Relaxed structures from a DFT study of an O vacancy near the interface of amorphous HfO2 on amorphous InGaZn4O7

They can include metastable forms and reference structures, such as a clean host or a free molecule. Learned potentials proposed many of the starting structures, and made any amorphous part.

A periodic cell (Ga11Hf40In11O156Zn44, charge +1, net moment 1 μB), relaxed in r2SCAN:
262
Lattice="11 0 0 0 11 0 0 0 26.5684" pbc="T T T"
O 4.332 8.584 0.161
O 10.926 7.002 0.385
O 2.946 6.435 0.676
O 9.694 9.384 0.81
In 1.42 2.398 0.885
O 6.716 8.974 0.955
Zn 7.226 7.104 1.055
Zn 0.102 10.675 1.168
O 6.122 5.53 1.32
Zn 2.901 8.314 1.445
Zn 5.86 1.749 1.455
O 1.301 4.389 1.489
In 8.014 10.473 1.606
O 5.046 10.944 1.553
Zn 9.967 7.629 1.916
Zn 4.412 6.032 2.03
O 10.808 1.522 2.076
O 1.63 9.613 2.147
O 7.786 1.427 2.321
Zn 3.3 0.014 2.39
O 2.577 1.797 2.549
O 5.397 3.232 2.599
Zn 5.545 9.14 2.592
O 8.885 4.172 2.717
Zn 6.909 4.394 2.722
Ga 9.26 2.393 2.789
O 8.331 7.235 2.756
O 4.192 7.838 2.952
Zn 1.479 5.284 3.16
O 0.268 6.821 3.323
Ga 0.808 8.592 3.598
O 7.046 9.983 3.599
In 3.715 3.245 3.744
O 3.453 5.469 3.672
Zn 0.938 1.954 3.764
O 10.205 9.464 3.808
In 9.02 5.824 4.144
O 4.041 10.577 4.152
Zn 5.845 0.307 4.404
O 1.698 3.644 4.418
O 9.966 2.028 4.547
Zn 8.327 8.893 4.572
O 7.083 4.969 4.652
Ga 3.595 7.095 4.694
Zn 10.183 0.107 4.784
O 2.14 8.448 4.85
O 5.029 2.102 5.045
O 1.313 0.399 5.154
Ga 2.778 10.131 5.34
Zn 6.347 3.431 5.473
O 8.334 7.32 5.69
O 10.104 5.131 5.83
O 5.054 7.454 5.769
Zn 1.092 4.813 5.909
O 8.832 10.526 6.038
Zn 9.584 3.216 6.108
Zn 6.491 6.194 6.122
O 2.425 6.202 6.341
O 6.03 10.924 6.425
Ga 1.202 1.473 6.683
Zn 4.677 1.36 6.787
O 7.782 2.551 6.758
Zn 5.459 9.053 6.781
O 0.482 3.128 6.922
O 5.329 4.507 6.889
Ga 7.652 0.662 6.951
O 3.428 9.565 6.997
In 9.358 6.598 7.383
O 2.863 1.197 7.454
Zn 3.718 5.281 7.53
Zn 2.332 7.754 7.592
Zn 9.776 10.053 7.679
O 0.132 0.432 7.759
O 7.551 5.61 7.961
In 6.593 3.694 8.428
O 6.396 8.408 8.401
O 5.299 2.017 8.512
Ga 2.687 10.526 8.524
O 9.505 8.417 8.634
O 8.163 0.225 8.67
Zn 0.638 3.943 8.737
O 10.636 5.601 8.72
O 1.486 9.103 8.716
O 2.609 4.191 8.912
O 3.63 6.923 8.908
Zn 3.34 2.416 9.223
Ga 0.285 1.006 9.513
Zn 4.687 8.439 9.53
In 6.705 6.488 9.668
O 4.171 10.286 9.691
O 10.668 2.659 9.846
In 7.678 9.393 9.827
O 2.078 0.831 9.894
Zn 5.534 0.764 9.936
O 5.355 4.896 10.059
In 0.028 8.921 10.247
Zn 8.325 1.395 10.352
O 7.402 3.144 10.397
O 10.242 10.852 10.418
In 3.307 5.532 10.491
Ga 10.296 5.93 10.481
O 8.442 6.14 10.876
O 6.061 8.031 10.929
O 6.922 0.046 11.025
O 4.191 2.073 11.016
O 0.617 7.091 11.007
Zn 5.632 3.406 11.399
O 8.956 8.865 11.442
Zn 8.432 4.29 11.641
In 3.265 10.945 11.604
O 10.431 4.578 11.744
Zn 10.771 2.654 11.814
O 1.561 9.742 11.918
O 2.312 4.553 12.084
O 3.723 6.875 12.15
Zn 2.065 7.919 12.194
Zn 9.473 10.617 12.22
O 9.09 1.585 12.26
Zn 2.79 2.643 12.407
Zn 8.298 7.419 12.549
O 4.73 9.767 12.62
Ga 5.157 7.959 12.658
Zn 6.414 10.78 12.915
O 1.035 1.808 12.962
Zn 0.588 5.413 13.096
O 5.147 4.007 13.186
O 3.685 0.968 13.446
O 6.563 7.009 13.434
O 8.181 4.087 13.555
Zn 3.493 5.123 13.625
Zn 1.016 10.856 13.715
O 6.534 1.604 13.753
Ga 8.271 2.251 13.835
O 1.374 7.086 13.783
O 9.53 6.653 13.88
O 10.204 9.946 13.866
Zn 6.494 5.08 13.982
O 7.179 9.566 14.244
Zn 10.733 8.1 14.333
O 2.958 3.21 14.415
O 10.928 4.242 14.632
Zn 4.087 10.263 14.62
Hf 4.811 2.238 14.679
O 4.521 8.185 14.7
O 2.191 9.712 14.862
Hf 1.145 2.679 14.985
O 9.299 1.497 15.16
Hf 9.273 5.238 15.335
O 3.104 5.75 15.441
Hf 2.571 7.703 15.42
Hf 8.732 10.311 15.356
Hf 6.511 7.815 15.54
O 0.969 0.84 15.59
O 7.261 5.869 15.625
O 4.754 0.669 15.997
O 5.099 3.748 16.04
O 0.64 7.928 16.15
O 8.454 8.33 16.11
O 8.188 3.735 16.218
O 7.518 0.439 16.532
O 10.238 9.98 16.607
O 1.816 3.3 16.814
Hf 1.297 10.259 16.86
O 5.37 6.552 17.011
O 5.854 9.087 16.996
Hf 3.376 4.616 17.117
O 9.806 6.002 17.114
Hf 8.714 2.046 17.205
O 2.893 8.76 17.18
Hf 6.59 4.686 17.374
Hf 10.085 8.007 17.457
Hf 5.829 0.045 17.657
O 1.922 0.683 18.071
O 10.225 3.491 18.058
Hf 4.452 7.898 18.189
O 10.129 1.009 18.287
O 7.221 2.823 18.317
O 2.958 6.207 18.306
Hf 0.885 2.289 18.51
O 4.87 4.242 18.5
O 0.314 9.365 18.625
O 7.666 5.782 18.733
O 8.732 8.629 18.909
O 7.461 0.247 19.001
O 4.722 9.85 18.966
O 5.067 1.465 19.207
O 2.292 3.773 19.229
Hf 9.542 5.082 19.178
O 0.257 6.807 19.301
Hf 9.331 10.575 19.538
O 5.613 7.383 19.827
Hf 4.165 3.204 20.086
Hf 1.816 5.648 20.075
Hf 7.171 1.946 20.303
Hf 7.634 7.663 20.294
O 8.608 3.596 20.374
Hf 1.05 8.747 20.353
O 0.597 1.974 20.511
O 2.362 10.299 20.506
Hf 4.322 10.94 20.547
O 2.733 7.552 20.595
O 10.913 4.637 20.73
O 8.942 1.072 20.847
O 8.94 6.368 20.939
O 10.848 10.323 21.024
O 5.87 3.366 21.125
O 3.3 1.64 21.187
O 3.58 5.007 21.163
O 8.306 9.478 21.266
O 6.123 0.483 21.441
Hf 9.968 2.697 21.558
Hf 4.655 7.33 21.651
Hf 1.547 0.678 21.806
O 4.648 9.406 21.89
O 10.925 7.968 22.016
O 6.652 7.958 22.166
O 1.39 5.92 22.276
Hf 10.201 5.852 22.452
O 7.842 2.489 22.699
O 5.709 5.83 22.651
Hf 6.503 10.013 22.746
Hf 9.802 9.837 22.778
O 10.811 1.126 22.926
O 1.681 9.687 22.933
O 1.74 3.293 22.987
Hf 6.523 4.01 22.989
Hf 2.99 4.7 23.123
O 10.283 3.888 23.199
O 3.526 7.197 23.349
Hf 1.5 7.693 23.412
O 8.236 5.424 23.454
O 8.22 10.828 23.574
O 4.598 3.438 23.657
O 8.785 8.207 23.721
O 2.28 1.002 23.782
Hf 7.056 7.027 24.071
O 5.678 0.549 24.259
Hf 0.525 2.467 24.444
O 10.925 6.674 24.367
O 5.972 8.835 24.537
O 10.766 9.611 24.63
Hf 7.748 1.459 24.681
Hf 4.012 1.849 24.872
Zn 9.101 4.092 24.893
O 2.471 5.604 24.885
Hf 1.8 10.387 24.928
O 7.151 3.514 25.008
O 9.55 2.012 25.114
O 5.559 6.067 25.262
O 2.118 8.384 25.259
Hf 3.879 7.123 25.466
Hf 9.822 8.043 25.533
O 2.311 2.827 25.632
O 10.931 4.058 25.729
O 3.602 10.961 25.75
O 8.136 7.006 25.893
Hf 5.509 10.156 26.094
O 0.848 0.663 26.21
Zn 5.857 4.351 26.286
O 7.231 0.366 26.362
O 5.037 2.561 26.407
Hf 1.109 5.517 26.404

A periodic cell (Ga11Hf40In11O156Zn44), relaxed in r2SCAN:
262
Lattice="11 0 0 0 11 0 0 0 26.5684" pbc="T T T"
O 4.409 8.648 0.113
O 2.964 6.509 0.648
O 10.958 7.162 0.602
In 1.429 2.605 0.857
O 6.786 9.008 0.903
O 9.714 9.535 0.887
Zn 0.125 10.849 1.05
Zn 7.357 7.147 1.137
O 6.17 5.593 1.322
O 1.879 10.04 1.337
Zn 2.85 8.423 1.377
O 5.165 0.026 1.516
Zn 5.882 1.846 1.458
O 1.281 4.566 1.524
In 7.993 10.55 1.601
O 10.833 1.634 2.025
Zn 4.405 6.029 1.956
Zn 3.309 0.122 2.125
O 7.773 1.49 2.32
Zn 10.217 7.982 2.258
O 2.599 1.917 2.48
Zn 5.541 9.2 2.471
O 5.356 3.31 2.593
O 8.879 4.175 2.693
Zn 6.904 4.413 2.709
Ga 9.273 2.41 2.782
O 8.428 7.303 2.8
O 4.231 7.867 2.811
Zn 1.421 5.289 3.276
O 3.424 5.505 3.638
O 7.032 9.989 3.577
Zn 0.966 1.91 3.72
In 3.695 3.277 3.756
O 0.086 6.597 3.818
O 10.259 9.23 3.88
O 3.961 10.582 3.976
In 9.026 5.763 4.139
Zn 5.755 0.255 4.365
O 9.94 1.914 4.515
O 1.688 3.598 4.468
Ga 3.65 7.184 4.496
Zn 8.23 8.756 4.483
O 7.066 4.897 4.641
O 2.146 8.356 4.624
Zn 10.139 10.978 4.688
O 4.992 2.071 5.021
O 1.282 0.353 5.06
Ga 0.302 8.052 5.052
Ga 2.714 10.048 5.152
Zn 6.346 3.358 5.461
O 8.213 7.224 5.699
O 5.005 7.414 5.712
O 9.964 4.968 5.906
Zn 0.957 4.719 5.957
Zn 9.519 3.064 6.115
Zn 6.453 6.144 6.081
O 8.893 10.376 6.066
O 6.009 10.856 6.368
O 2.235 6.085 6.465
Ga 1.167 1.363 6.629
O 7.735 2.416 6.729
Zn 4.668 1.306 6.761
Zn 5.391 9.003 6.753
Ga 7.704 0.488 6.913
O 0.413 2.989 6.937
O 5.303 4.485 6.871
O 3.333 9.53 6.871
Zn 10.357 9.414 7.147
O 2.84 1.162 7.395
In 9.339 6.527 7.36
Zn 3.653 5.218 7.486
Zn 2.21 7.652 7.614
O 0.103 0.251 7.654
O 7.543 5.522 7.996
In 6.547 3.634 8.419
O 6.382 8.363 8.364
Ga 2.665 10.476 8.438
O 5.215 1.996 8.51
O 9.495 8.374 8.631
O 7.713 0.277 8.729
Zn 0.613 3.875 8.726
O 10.618 5.542 8.722
O 1.457 9.056 8.717
O 2.576 4.134 8.924
O 3.604 6.897 8.9
Zn 3.296 2.339 9.213
Ga 0.2 0.894 9.386
Zn 4.689 8.401 9.504
Zn 5.769 0.519 9.612
O 4.186 10.266 9.586
In 6.688 6.438 9.659
In 7.792 9.344 9.733
O 2.005 0.742 9.808
O 10.642 2.561 9.8
O 5.328 4.848 10.05
In 10.997 8.914 10.257
O 10.097 10.825 10.345
Zn 8.273 1.352 10.423
O 7.36 3.103 10.407
In 3.29 5.499 10.473
Ga 10.282 5.901 10.471
O 8.427 6.098 10.876
O 6.061 7.984 10.896
O 4.053 2.076 11.039
O 0.592 7.075 11.011
O 6.935 10.948 11.076
Zn 5.57 3.316 11.377
O 8.977 8.806 11.436
In 3.317 10.979 11.525
Zn 8.416 4.247 11.635
O 10.423 4.528 11.715
Zn 10.77 2.595 11.759
O 1.582 9.761 11.879
O 2.282 4.579 12.09
O 3.716 6.865 12.13
Zn 2.067 7.932 12.182
Zn 9.418 10.577 12.212
O 9.089 1.562 12.286
Zn 2.738 2.655 12.406
Zn 8.295 7.374 12.537
Ga 5.161 7.94 12.614
O 4.708 9.736 12.572
Zn 6.386 10.762 12.925
O 1.015 1.802 12.966
Zn 0.571 5.417 13.073
O 5.146 3.996 13.17
O 6.556 7.009 13.43
O 3.71 0.933 13.459
O 8.181 4.081 13.557
Zn 3.492 5.117 13.616
Zn 1.034 10.852 13.687
O 6.541 1.598 13.768
O 1.38 7.098 13.776
Ga 8.277 2.248 13.858
O 9.545 6.65 13.873
O 10.205 9.95 13.857
Zn 6.488 5.069 13.982
Zn 10.742 8.104 14.34
O 7.18 9.575 14.267
O 2.952 3.198 14.396
O 10.933 4.255 14.633
Zn 4.076 10.26 14.597
Hf 4.809 2.23 14.677
O 4.529 8.204 14.707
O 2.181 9.706 14.856
Hf 1.139 2.682 14.991
O 9.325 1.512 15.181
Hf 9.284 5.247 15.344
O 3.115 5.751 15.436
Hf 2.58 7.706 15.419
Hf 8.751 10.316 15.369
Hf 6.518 7.835 15.539
O 0.995 0.841 15.593
O 7.269 5.88 15.616
O 4.764 0.682 16.018
O 5.105 3.758 16.039
O 8.473 8.34 16.12
O 8.205 3.745 16.229
O 0.655 7.922 16.161
O 7.535 0.455 16.536
O 10.267 9.984 16.61
O 1.833 3.305 16.811
Hf 1.323 10.273 16.868
O 5.386 6.573 17.017
O 5.877 9.104 17.012
Hf 3.389 4.627 17.124
O 9.823 6.02 17.118
Hf 8.731 2.054 17.231
O 2.915 8.779 17.174
Hf 6.609 4.71 17.381
Hf 10.111 8.025 17.477
Hf 5.846 0.071 17.668
O 1.949 0.694 18.086
O 10.252 3.508 18.075
Hf 4.473 7.924 18.197
O 10.165 1.021 18.292
O 7.249 2.866 18.337
O 2.975 6.229 18.308
Hf 0.91 2.301 18.528
O 4.89 4.271 18.503
O 7.692 5.808 18.737
O 0.35 9.386 18.65
O 8.76 8.673 18.923
O 7.504 0.303 19.003
O 4.726 9.884 18.972
O 5.086 1.497 19.21
O 2.318 3.804 19.219
Hf 9.572 5.11 19.188
O 0.274 6.834 19.31
Hf 9.362 10.612 19.584
O 5.645 7.428 19.836
Hf 4.188 3.235 20.098
Hf 1.845 5.679 20.084
Hf 7.212 2.001 20.324
Hf 7.669 7.7 20.307
O 8.653 3.648 20.388
Hf 1.075 8.784 20.388
O 0.634 1.999 20.53
O 2.763 7.579 20.597
O 2.397 10.316 20.595
Hf 4.358 10.979 20.564
O 10.952 4.678 20.75
O 8.989 1.137 20.849
O 8.986 6.41 20.94
O 5.899 3.426 21.114
O 10.882 10.352 21.068
O 3.337 1.675 21.204
O 3.569 5.007 21.195
O 8.354 9.528 21.294
O 6.168 0.53 21.43
Hf 10.016 2.755 21.584
Hf 4.695 7.391 21.674
Hf 1.587 0.727 21.872
O 4.722 9.453 21.894
O 10.957 7.998 22.082
O 6.719 7.992 22.168
O 1.409 5.964 22.322
Hf 10.225 5.911 22.476
O 5.74 5.895 22.645
O 7.864 2.555 22.672
Hf 6.611 10.051 22.716
Hf 9.906 9.886 22.879
O 10.837 1.171 22.959
O 1.741 3.268 22.96
Hf 6.546 4.086 22.979
Hf 2.956 4.697 23.149
O 1.616 9.749 23.052
O 10.312 3.963 23.221
O 8.285 5.511 23.446
O 3.569 7.325 23.365
Hf 1.535 7.73 23.492
O 4.629 3.502 23.637
O 8.294 10.912 23.559
O 2.345 1.018 23.825
O 8.844 8.295 23.809
Hf 7.125 7.098 24.111
O 5.739 0.622 24.239
Hf 0.551 2.488 24.5
O 10.961 6.744 24.519
O 6.069 8.914 24.503
Hf 7.765 1.53 24.659
O 10.773 9.709 24.781
Hf 4.063 1.918 24.873
Zn 9.152 4.163 24.914
O 2.458 5.711 24.858
O 7.19 3.604 24.977
O 9.551 2.129 25.115
Hf 1.842 10.457 25.072
O 5.608 6.133 25.255
O 2.141 8.425 25.314
Hf 3.927 7.187 25.463
O 2.41 2.952 25.607
Hf 9.847 8.133 25.69
O 3.683 0.06 25.771
O 0.006 4.126 25.778
O 8.191 7.019 25.932
O 0.809 0.941 26.066
Hf 5.582 10.22 26.054
O 7.309 0.413 26.319
Zn 5.925 4.431 26.276
O 5.123 2.637 26.391
Hf 1.094 5.699 26.419

A periodic cell (Ga11Hf40In11O156Zn44, charge +1, net moment 1 μB), relaxed in r2SCAN:
262
Lattice="11 0 0 0 11 0 0 0 26.5684" pbc="T T T"
O 4.407 8.628 0.114
O 2.961 6.494 0.64
O 10.961 7.129 0.565
In 1.466 2.539 0.841
O 6.798 8.994 0.882
O 9.729 9.509 0.898
Zn 0.157 10.811 1.044
Zn 7.348 7.129 1.111
O 6.176 5.569 1.314
Zn 5.892 1.819 1.43
Zn 2.84 8.398 1.356
O 5.159 0.003 1.517
O 1.316 4.503 1.482
O 1.856 9.988 1.505
In 8.001 10.543 1.569
Zn 4.411 6.018 1.93
O 10.851 1.604 2.021
Zn 3.32 0.083 2.164
Zn 10.188 7.947 2.196
O 7.788 1.47 2.309
Zn 5.557 9.184 2.444
O 2.611 1.887 2.492
O 5.384 3.27 2.595
O 8.88 4.149 2.701
Zn 6.913 4.391 2.696
Ga 9.291 2.384 2.77
O 8.427 7.296 2.793
O 4.255 7.852 2.802
Zn 1.476 5.207 3.228
O 3.453 5.485 3.636
O 7.037 9.979 3.564
Zn 0.975 1.891 3.716
In 3.718 3.247 3.744
O 0.108 6.511 3.672
O 10.287 9.171 3.964
O 3.972 10.573 4.018
In 9.021 5.747 4.122
Zn 5.772 0.242 4.363
O 9.967 1.907 4.511
O 1.715 3.572 4.475
Ga 3.715 7.168 4.475
Zn 8.22 8.744 4.457
O 7.056 4.929 4.634
O 2.191 8.335 4.649
Zn 10.18 10.959 4.716
Ga 0.39 7.919 4.853
O 5.007 2.062 5.026
O 1.273 0.331 5.103
Ga 2.721 10.049 5.185
Zn 6.318 3.394 5.445
O 8.273 7.248 5.693
O 5.027 7.414 5.725
Zn 0.964 4.702 5.945
O 9.974 4.979 5.885
O 8.818 10.496 6.011
Zn 9.522 3.071 6.088
Zn 6.479 6.157 6.105
O 5.977 10.861 6.393
O 2.194 6.092 6.492
Ga 1.169 1.378 6.648
O 7.717 2.475 6.736
Zn 4.637 1.302 6.755
Zn 5.361 9.009 6.777
Ga 7.607 0.583 6.918
O 0.405 2.999 6.938
O 5.289 4.491 6.87
O 3.325 9.537 6.898
O 2.832 1.171 7.433
In 9.354 6.541 7.36
Zn 3.647 5.234 7.476
Zn 9.746 9.965 7.628
Zn 2.178 7.633 7.666
O 0.16 0.296 7.752
O 7.533 5.558 7.966
In 6.547 3.658 8.409
O 6.351 8.366 8.373
O 5.273 1.974 8.478
Ga 2.654 10.469 8.467
O 8.129 0.166 8.641
O 9.462 8.366 8.646
Zn 0.613 3.887 8.725
O 10.616 5.552 8.721
O 1.491 9.034 8.78
O 2.58 4.13 8.917
O 3.609 6.873 8.902
Zn 3.309 2.357 9.2
Ga 0.27 0.945 9.486
Zn 4.652 8.392 9.522
O 4.154 10.248 9.631
In 6.691 6.45 9.655
O 10.642 2.594 9.826
In 7.647 9.352 9.809
Zn 5.52 0.722 9.902
O 2.062 0.776 9.869
O 5.351 4.848 10.045
Zn 8.323 1.345 10.332
In 10.985 8.891 10.266
O 7.389 3.095 10.367
O 10.207 10.825 10.412
In 3.308 5.479 10.475
Ga 10.272 5.888 10.474
O 8.421 6.097 10.871
O 6.052 7.995 10.904
O 6.903 0.015 11.003
O 4.182 2.03 10.99
O 0.571 7.061 11.024
Zn 5.629 3.356 11.393
O 8.928 8.84 11.436
Zn 8.418 4.238 11.625
In 3.255 10.91 11.574
O 10.422 4.529 11.725
Zn 10.765 2.606 11.798
O 1.551 9.712 11.907
O 2.313 4.523 12.069
O 3.72 6.855 12.117
Zn 2.058 7.89 12.182
Zn 9.447 10.589 12.226
O 9.074 1.556 12.254
Zn 2.791 2.61 12.398
Zn 8.299 7.384 12.545
Ga 5.152 7.933 12.649
O 4.731 9.74 12.579
O 1.036 1.78 12.95
Zn 6.405 10.766 12.906
Zn 0.562 5.403 13.082
O 5.147 3.991 13.165
O 3.701 0.941 13.423
O 6.562 6.992 13.424
O 8.176 4.065 13.539
Zn 3.482 5.097 13.617
O 6.535 1.591 13.74
Zn 1.018 10.835 13.711
Ga 8.275 2.232 13.842
O 1.386 7.061 13.779
O 9.55 6.632 13.861
O 10.208 9.923 13.859
Zn 6.492 5.059 13.983
O 7.195 9.564 14.234
Zn 10.746 8.08 14.341
O 2.961 3.184 14.396
O 10.93 4.226 14.618
Zn 4.088 10.253 14.606
Hf 4.815 2.226 14.675
O 4.534 8.182 14.682
O 2.197 9.691 14.848
Hf 1.147 2.663 14.981
O 9.324 1.488 15.157
Hf 9.285 5.228 15.336
O 3.123 5.735 15.432
Hf 2.585 7.689 15.42
Hf 8.751 10.298 15.364
Hf 6.525 7.814 15.536
O 0.994 0.823 15.584
O 7.276 5.863 15.611
O 4.762 0.661 15.99
O 5.113 3.741 16.028
O 8.472 8.322 16.109
O 8.205 3.722 16.208
O 0.661 7.909 16.152
O 7.531 0.444 16.518
O 10.268 9.964 16.605
O 1.831 3.29 16.798
Hf 1.326 10.255 16.867
O 5.393 6.566 17.002
O 5.874 9.095 16.99
Hf 3.386 4.612 17.122
O 9.826 6.002 17.102
Hf 8.731 2.038 17.216
O 2.921 8.766 17.166
Hf 6.613 4.693 17.373
Hf 10.116 8.005 17.473
Hf 5.847 0.059 17.657
O 1.95 0.682 18.074
O 10.248 3.492 18.058
Hf 4.479 7.91 18.188
O 10.165 1.004 18.276
O 7.252 2.85 18.322
O 2.977 6.22 18.296
Hf 0.907 2.289 18.512
O 4.892 4.258 18.489
O 0.359 9.364 18.638
O 7.695 5.793 18.721
O 8.762 8.655 18.91
O 7.502 0.286 18.986
O 4.736 9.868 18.961
O 5.089 1.482 19.192
O 2.319 3.795 19.198
Hf 9.574 5.094 19.175
O 0.266 6.81 19.286
Hf 9.36 10.595 19.566
O 5.644 7.407 19.825
Hf 4.187 3.222 20.084
Hf 1.84 5.665 20.072
Hf 7.21 1.983 20.309
Hf 7.668 7.684 20.295
O 8.65 3.63 20.375
Hf 1.079 8.773 20.381
O 0.628 1.989 20.512
Hf 4.357 10.965 20.549
O 2.758 7.561 20.591
O 2.397 10.306 20.57
O 10.949 4.661 20.738
O 8.984 1.116 20.837
O 8.98 6.39 20.928
O 10.877 10.339 21.048
O 5.898 3.41 21.1
O 3.334 1.664 21.177
O 3.567 4.988 21.183
O 8.35 9.511 21.28
O 6.165 0.513 21.42
Hf 10.01 2.736 21.569
Hf 4.692 7.371 21.662
Hf 1.583 0.718 21.841
O 4.716 9.436 21.878
O 10.953 7.976 22.062
O 6.714 7.975 22.157
O 1.406 5.941 22.308
Hf 10.219 5.889 22.461
O 5.735 5.878 22.641
O 7.86 2.533 22.662
Hf 6.6 10.031 22.704
O 10.838 1.147 22.948
O 1.73 3.247 22.942
Hf 9.895 9.868 22.853
Hf 6.541 4.065 22.964
O 1.614 9.723 23.01
Hf 2.95 4.672 23.134
O 10.303 3.939 23.207
O 8.278 5.487 23.435
O 3.567 7.307 23.353
Hf 1.533 7.706 23.47
O 4.623 3.479 23.622
O 8.284 10.885 23.551
O 2.366 0.996 23.783
O 8.84 8.269 23.788
Hf 7.118 7.076 24.095
O 5.725 0.599 24.232
Hf 0.538 2.476 24.484
O 10.96 6.721 24.492
O 6.053 8.891 24.494
Hf 7.764 1.512 24.64
O 2.46 5.693 24.846
O 10.772 9.686 24.754
Hf 4.062 1.892 24.855
Zn 9.139 4.147 24.901
O 7.18 3.579 24.965
Hf 1.836 10.44 25.003
O 9.547 2.102 25.107
O 5.604 6.117 25.252
O 2.144 8.421 25.292
Hf 3.926 7.174 25.447
O 2.396 2.928 25.577
Hf 9.852 8.102 25.652
O 3.661 0.034 25.766
O 10.988 4.111 25.753
O 8.192 6.999 25.916
Hf 5.567 10.201 26.04
O 0.82 0.896 26.054
O 7.286 0.41 26.312
Zn 5.914 4.409 26.26
O 5.1 2.622 26.386
Hf 1.095 5.657 26.397
